Relaxed structures: Sb3Al on amorphous ZrO2

The learned potential PET-MAD made the oxide and the electrode by melting and quenching. DFT then relaxed the atoms toward forces of 0.1 eV/Å.

A periodic stack of oxide and electrode (Al12O84Sb35Zr42), relaxed in r2SCAN:
173
Lattice="10.5 0 0 0 10.5 0 0 0 27.7304" pbc="T T T"
O 0.128 5.152 0.297
Zr 8.177 1.619 0.386
Zr 4.074 10.469 0.356
Zr 3.905 3.333 0.521
O 7.526 10.073 0.847
O 7.551 3.628 0.944
O 6.011 6.645 1.048
Zr 9.965 6.763 1.142
O 9.966 2.466 1.35
O 2.068 2.71 1.277
O 5.054 8.948 1.268
O 2.336 10.467 1.488
O 4.855 1.545 1.642
O 2.594 7.59 1.742
O 4.284 4.774 1.893
O 10.482 10.274 1.968
Zr 4.389 7.228 2.343
O 8.966 5.396 2.425
O 8.339 7.868 2.358
O 7.872 1.467 2.497
Zr 1.039 1.736 2.675
Zr 8.558 9.784 2.655
Zr 8.406 3.502 2.89
O 0.208 7.472 2.986
Zr 1.72 8.88 3.069
Zr 5.867 1.189 3.466
O 6.287 3.283 3.688
O 3.782 8.742 3.682
O 2.68 2.843 3.831
O 6.82 9.912 3.777
O 10.214 2.924 3.852
Zr 4.15 4.396 3.868
O 1.486 0.343 4.112
O 2.881 5.901 4.099
O 5.472 6.176 4.112
Zr 9.051 6.615 4.097
O 9.397 9.762 4.644
O 4.341 0.781 4.775
O 8.331 4.557 4.768
O 0.068 5.929 5.243
O 1.661 8.517 5.202
O 7.065 1.407 5.308
O 7.785 7.61 5.326
Zr 3.742 9.386 5.614
Zr 2.909 2.129 5.698
O 4.591 3.446 5.665
Zr 10.352 3.81 5.707
Zr 6.815 3.378 5.83
Zr 7.62 9.949 5.763
Zr 2.051 6.32 5.855
Zr 5.912 6.946 5.887
Zr 0.488 10.432 5.954
O 0.797 1.963 6.12
O 1.854 4.262 6.129
O 5.749 9.066 6.119
O 3.892 7.302 6.193
O 2.561 0.226 6.598
O 9.147 0.398 6.948
O 8.78 3.144 6.852
O 6.371 5.21 6.947
Al 8.631 1.772 7.964
Sb 0.918 8.429 8.349
Sb 9.785 6.088 8.427
Sb 6.003 1.843 8.509
Al 5.746 4.514 8.501
Sb 7.933 8.244 8.659
Sb 3.396 5.668 8.765
Sb 4.561 8.25 9.127
Sb 10.004 2.119 10.392
Sb 6.915 4.811 10.927
Sb 2.157 1.086 11.119
Sb 10.016 4.973 11.135
Sb 1.16 8.697 11.168
Sb 2.715 4.624 11.288
Sb 8.724 9.025 11.314
Sb 4.931 8.701 11.931
Sb 5.858 2.284 11.971
Al 8.357 1.203 12.312
Sb 7.185 7.065 12.799
Sb 3.559 6.508 13.25
Al 1.734 1.105 13.802
Al 5.097 4.232 13.8
Sb 9.392 3.876 14.243
Sb 0.66 7.609 14.473
Sb 9.697 1.047 14.636
Sb 2.861 3.275 15.029
Sb 2.631 9.495 15.392
Al 0.939 5.063 15.559
Sb 6.986 4.374 15.698
Sb 6.022 8.798 15.827
Sb 6.427 1.325 16.017
Sb 8.935 8.331 16.352
Al 4.157 2.195 17.204
Al 8.185 5.949 17.475
Sb 1.318 0.341 17.741
Sb 3.726 6.804 17.791
Sb 0.119 5.112 18.089
Al 5.908 9.565 18.413
Sb 7.584 1.312 18.626
Al 1.123 2.848 18.826
Sb 10.066 9.009 18.929
Sb 3.555 4.162 18.993
Sb 3.715 0.381 19.279
Al 1.579 7.164 19.312
Al 5.882 3.114 19.746
Sb 7.2 5.521 19.891
Sb 5.28 7.561 20.049
O 0.82 2.867 20.584
O 2.108 6.615 20.933
O 8.14 8.582 21.175
Zr 0.926 4.89 21.418
O 10.064 6.219 21.38
O 8.505 1.882 21.529
O 5.7 2.874 21.528
Zr 7.738 10.394 21.642
O 10.427 10.343 21.971
Zr 10.459 1.829 22.089
O 2.597 9.068 22.089
O 5.854 10.181 22.062
Zr 8.55 7.052 22.323
Zr 7.462 3.439 22.476
O 4.96 5.642 22.459
Zr 3.881 0.047 22.646
O 2.963 1.929 22.595
Zr 3.372 7.041 22.603
Zr 4.105 3.722 22.762
O 10.2 3.832 22.79
O 2.364 4.975 22.901
O 7.988 5.231 23.259
Zr 0.958 9.265 23.435
O 9.767 8 23.629
O 6.96 7.594 23.698
O 7.994 10.443 23.703
O 5.899 3.737 23.929
O 4.511 8.629 23.86
O 0.256 1.437 24.093
O 8.229 2.578 24.118
O 2.011 7.544 24.145
O 5.18 0.809 24.27
O 2.482 10.467 24.26
Zr 6.105 5.911 24.427
Zr 6.32 9.476 24.525
O 3.983 6.123 24.63
O 3.603 3.3 24.71
Zr 9.411 4.214 24.843
Zr 2.182 1.85 24.969
Zr 9.104 0.88 25.253
O 0.929 3.652 25.289
Zr 2.106 5.42 25.312
O 10.393 5.989 25.271
O 0.072 9.622 25.374
Zr 5.56 2.365 25.512
O 7.615 5.056 25.716
Zr 9.547 7.84 25.748
Zr 3.721 7.995 25.782
O 7.834 8.98 25.912
O 5.747 6.99 26.196
O 7.135 1.375 26.323
O 9.345 2.841 26.449
O 5.296 9.475 26.459
O 1.361 1.397 26.728
O 2.508 6.759 26.669
O 4.077 1.652 26.782
O 5.43 3.955 26.948
O 2.712 9.466 26.88
O 2.586 4.177 27.03
O 9.499 0.421 27.201
Zr 0.681 3.336 27.522
O 8.337 6.909 27.496
O 0.088 8.192 27.534
Zr 6.895 5.231 27.626
Zr 0.868 10.083 27.621
Zr 6.688 8.393 27.724

A periodic stack of oxide and electrode (Al12O84Sb35Zr42), relaxed in r2SCAN:
173
Lattice="10.5 0 0 0 10.5 0 0 0 27.7383" pbc="T T T"
O 4.417 10.128 0.004
Zr 1.522 5.364 0.095
Zr 3.552 8.348 0.084
O 0.299 0.587 0.341
Zr 7.571 2.484 0.262
Zr 1.75 1.987 0.576
O 5.746 1.575 0.747
O 4.722 6.617 0.701
O 8.194 0.597 0.819
O 6.125 4.183 0.909
O 2.26 6.95 1.217
O 6.446 8.969 1.23
O 7.789 6.573 1.317
O 2.104 3.876 1.485
Zr 4.482 3.307 1.643
O 0.039 5.817 1.597
O 9.192 8.916 1.664
O 3.244 1.149 1.82
Zr 5.155 0.016 2.075
Zr 8.777 4.912 2.089
Zr 9.721 0.478 2.15
O 8.49 2.766 2.188
O 3.882 8.848 2.196
Zr 0.551 7.69 2.453
O 0.821 1.844 2.592
Zr 7.485 8.085 2.804
O 0.838 9.705 2.848
Zr 3.916 6.819 2.866
O 3.841 4.762 2.964
O 5.307 2.182 3.091
O 5.965 6.755 3.137
O 6.739 10.046 3.374
Zr 2.249 0.537 3.545
Zr 1.589 3.889 3.563
O 10.076 4.129 3.615
O 9.426 7.282 3.707
O 1.983 7.21 3.774
O 7.574 4.734 3.915
O 9.142 0.787 4.159
O 4.089 0.048 4.326
O 2.784 2.44 4.284
Zr 8.541 2.858 4.381
O 7.259 8.047 4.909
Zr 4.823 2.603 5.003
Zr 6.261 5.99 5.026
O 4.285 6.823 4.971
O 1.892 4.877 5.181
O 6.849 1.839 5.272
Zr 7.134 10.273 5.312
O 1.659 0.17 5.547
O 5.338 4.348 5.633
Zr 2.376 6.647 5.838
Zr 9.174 7.581 5.77
O 9.849 2.555 5.87
Zr 10.312 0.691 6.131
O 0.567 7.432 6.091
O 8.957 9.617 6.126
Zr 3.724 10.161 6.317
O 7.922 6.109 6.53
O 5.653 9.828 6.485
O 4.103 1.671 6.702
O 3.104 8.334 7.048
Sb 2.392 4.57 8.294
Al 8.079 5.893 8.309
Al 3.968 2.354 8.353
Al 3.229 8.437 8.819
Sb 10.028 3.994 8.93
Sb 6.098 4.135 9.047
Sb 9.731 0.834 9.092
Sb 9.807 8.123 9.068
Sb 2.33 0.508 9.335
Sb 5.859 7.707 9.338
Sb 6.279 0.917 9.374
Al 3.878 5.691 10.131
Sb 1.735 7.404 10.752
Sb 6.456 2.737 11.673
Sb 9.454 3.46 11.734
Sb 8.815 7.644 11.683
Al 1.912 9.947 11.867
Sb 6.139 8.651 12.089
Sb 3.769 4.077 12.3
Sb 1.483 2.356 12.581
Sb 10.044 9.716 13.173
Sb 8.576 5.247 13.897
Sb 3.767 9.77 13.911
Sb 7.114 0.917 14.115
Al 6.347 6.838 14.078
Sb 0.417 7.248 14.508
Sb 4.308 5.25 14.899
Sb 4.435 1.874 15.26
Sb 0.896 2.809 15.395
Sb 8.423 2.974 15.714
Sb 2.993 7.78 15.728
Sb 7.126 8.959 15.716
Al 9.682 8.579 16.466
Sb 0.675 0.374 16.951
Sb 4.986 1.399 18.085
Sb 0.944 4.799 18.199
Sb 5.154 8.265 18.249
Sb 4.324 4.232 18.404
Sb 9.307 1.215 18.92
Sb 8.532 4.379 18.878
Al 7.202 10.041 18.861
Al 2.386 0.841 19.011
Sb 9.026 7.901 18.975
Al 6.162 5.979 19.335
Al 0.935 6.986 19.68
Sb 2.821 8.818 19.801
Al 2.115 3.268 19.98
O 7.113 10.132 20.673
O 6.595 2.904 21.017
O 5.286 6.047 20.953
O 0.933 6.7 21.438
Zr 4.751 4.122 21.541
O 2.515 4.186 21.478
Zr 6.249 1.08 21.766
O 7.215 7.73 21.762
Zr 5.082 8.015 21.793
O 4.359 2.064 21.873
O 10.489 2.983 21.942
Zr 8.424 3.389 21.923
O 10.472 9.688 21.951
Zr 8.509 9.322 22.075
O 9.261 5.206 22.348
O 8.469 1.222 22.414
O 4.992 9.962 22.421
Zr 0.829 4.912 22.519
Zr 0.45 1.091 22.692
Zr 1.495 8.295 22.705
O 6.672 4.604 22.805
O 2.189 10.323 22.777
O 3.457 7.59 22.987
Zr 7.752 6.356 23.202
O 9.329 7.754 23.341
Zr 3.704 0.93 23.446
O 4.199 4.66 23.519
O 2.003 2.14 23.628
O 6.223 1.682 23.714
O 5.817 7.275 23.81
O 7.468 9.734 23.801
O 1.36 6.441 23.943
O 8.234 3.269 24.273
O 10.112 0.727 24.499
O 0.534 4.052 24.487
Zr 5.895 3.685 24.562
Zr 3.81 6.332 24.65
Zr 8.049 1.207 24.732
O 1.041 8.842 24.659
O 4.145 2.52 24.953
O 8.572 5.889 25.044
Zr 5.927 8.952 25.071
O 4.478 10.399 25.063
Zr 10.21 7.305 25.166
Zr 2.207 3.205 25.396
Zr 9.479 4.1 25.85
O 5.618 5.295 25.761
O 4.208 7.849 25.913
O 2.753 5.189 26.101
O 6.419 2.579 26.209
Zr 0.716 10.197 26.181
O 6.941 10.488 26.209
O 2.108 1.231 26.267
O 8.933 2.139 26.447
O 9.541 8.876 26.373
O 6.87 7.827 26.534
Zr 4.792 1.288 26.609
O 0.081 5.942 26.601
O 0.833 3.453 27.029
O 1.758 8.88 27.241
O 3.608 2.782 27.504
Zr 6.366 6.001 27.59
Zr 7.939 9.269 27.627
O 8.483 4.4 27.717

A periodic stack of oxide and electrode (Al12O84Sb35Zr42), relaxed in r2SCAN:
173
Lattice="10.5 0 0 0 10.5 0 0 0 28.0654" pbc="T T T"
O 4.353 2.688 0.041
Zr 6.87 5.862 0.292
Zr 8.749 9.145 0.296
Zr 3.455 7.573 0.408
O 4.698 9.212 0.519
O 2.422 0.61 0.599
Zr 9.727 4.16 0.639
O 8.329 2.464 0.742
O 0.997 2.863 0.898
O 1.714 8.421 1.042
O 10.312 0.114 1.147
Zr 6.241 2.491 1.079
O 0.673 5.399 1.123
O 5.034 6.498 1.123
O 7.257 7.889 1.113
O 5.15 0.944 1.728
O 6.166 4.432 1.733
O 9.732 8.015 1.679
O 7.778 10.293 1.836
O 3.11 4.188 1.888
O 8.364 5.504 1.868
Zr 5.873 9.594 2.221
Zr 1.713 10.091 2.229
Zr 0.892 6.881 2.385
Zr 9.141 1.311 2.525
O 3.052 7.031 2.582
O 9.669 3.372 2.733
Zr 4.436 5.375 2.768
Zr 1.493 3.248 3.01
Zr 8.216 7.405 3.022
O 7.229 2.203 3.082
O 3.554 9.761 3.197
O 0.693 1.13 3.309
Zr 7.651 4.218 3.412
O 6.173 8.07 3.551
O 3.087 2.255 3.72
O 1.578 5.129 3.804
O 10.014 6.676 3.836
O 1.176 8.703 3.819
O 5.512 4.123 3.995
O 6.055 0.111 4.19
O 7.554 5.965 4.422
O 9 0.937 4.562
Zr 3.189 7.902 4.579
O 8.522 8.655 4.645
Zr 3.96 0.774 4.702
O 4.159 6.112 4.742
Zr 7.143 1.613 5.213
O 0.65 3.116 5.157
O 7.882 3.542 5.361
Zr 10.332 7.976 5.445
Zr 0.413 1.149 5.474
Zr 6.505 8.834 5.524
O 4.448 9.035 5.643
O 2.285 0.539 5.715
O 5.15 2.12 5.766
Zr 4.611 4.186 5.814
Zr 1.122 5.046 5.77
O 1.732 7.121 5.783
O 9.848 6.098 6.385
O 2.764 4.354 6.541
Zr 7.765 5.564 6.453
O 0.058 9.738 6.517
O 7.02 0.032 6.669
O 7.129 7.402 6.732
O 6 4.814 6.951
Al 0.309 9.945 8.284
Al 6.995 0.532 8.375
Sb 9.342 1.893 8.462
Sb 4.543 8.042 9.069
Sb 4.7 1.813 9.162
Sb 1.598 2.414 9.296
Sb 1.735 5.36 9.338
Sb 8.915 4.975 9.432
Sb 9.285 7.987 9.44
Al 2.709 10.132 9.438
Sb 4.858 5.071 9.6
Sb 6.861 9.246 10.357
Al 3.884 7.563 11.681
Sb 10.474 8.431 11.983
Sb 5.184 1.657 12.061
Sb 1.48 2.475 12.21
Sb 8.126 4.373 12.209
Sb 1.647 6.048 12.16
Al 5.316 4.529 12.26
Sb 9.203 1.505 12.365
Sb 2.807 10.385 12.359
Sb 6.114 7.545 13.201
Al 8.801 6.812 13.292
Sb 6.308 0.527 14.788
Sb 4.525 5.011 14.791
Sb 9.364 0.497 15.213
Sb 2.329 0.118 15.38
Sb 2.072 3.363 15.357
Sb 2.347 7.557 15.494
Al 6.193 3.082 15.738
Sb 9.045 7.372 15.867
Sb 8.933 3.42 16.035
Al 6.273 7.059 15.982
Al 0.473 5.517 16.285
Sb 5.284 9.51 16.963
Al 1.972 2.903 18.086
Sb 4.775 3.195 18.056
Sb 2.939 8.001 18.333
Sb 5.443 6.008 18.421
Sb 1.788 0.295 18.811
Sb 9.035 3.101 18.893
Sb 1.359 5.587 18.962
Sb 7.14 9.764 19.26
Al 7.79 5.428 19.584
Al 9.883 9.962 19.659
Sb 9.665 7.255 19.81
Sb 6.544 2.036 19.875
O 7.421 5.213 21.319
O 4.109 9.453 21.256
O 10.117 10.178 21.427
O 2.711 2.605 21.472
O 1.724 7.92 21.451
Zr 3.144 0.674 21.772
O 3.663 5.793 21.8
Zr 2.171 4.393 21.957
O 0.202 4.615 21.971
O 5.638 7.574 21.968
O 7.491 0.406 22.368
Zr 5.737 5.628 22.427
Zr 3.466 7.78 22.365
Zr 5.962 9.552 22.379
O 8.388 2.893 22.622
Zr 0.198 8.332 22.584
O 4.934 0.905 22.755
Zr 8.938 4.942 22.767
Zr 9.461 1.012 22.879
O 5.271 3.775 23.106
Zr 6.522 2.19 23.185
O 2.109 10.268 23.158
O 9.671 6.865 23.647
O 0.424 2.092 23.711
O 4.417 8.946 23.861
O 9.941 9.721 23.919
O 2.15 4.563 23.982
O 7.13 5.534 23.951
O 1.989 7.702 24.096
O 6.958 8.872 24.176
O 4.621 6.33 24.32
O 8.249 1.112 24.72
O 9.406 4.423 24.725
Zr 0.717 3.484 25.035
Zr 2.638 9.542 25
O 6.513 2.806 25.115
Zr 8.492 9.646 25.331
Zr 5.801 4.702 25.404
Zr 2.86 6.072 25.442
Zr 5.558 8.36 25.62
Zr 9.639 6.287 25.701
O 3.927 4.409 26.049
O 0.893 5.521 26.024
O 4.331 10.293 25.984
O 1.338 10.376 26.218
O 3.483 7.93 26.314
Zr 7.889 2.177 26.532
O 1.9 2.603 26.497
O 6.12 6.531 26.536
O 9.48 8.195 26.509
O 9.897 2.905 26.823
O 7.039 9.15 26.753
O 9.094 0.349 27.017
O 6.752 4.011 27.278
O 8.819 5.583 27.412
Zr 0.606 1.177 27.51
O 6.379 1.24 27.48
O 2.814 5.887 27.624
Zr 4.316 0.631 27.797
Zr 2.784 3.858 27.906
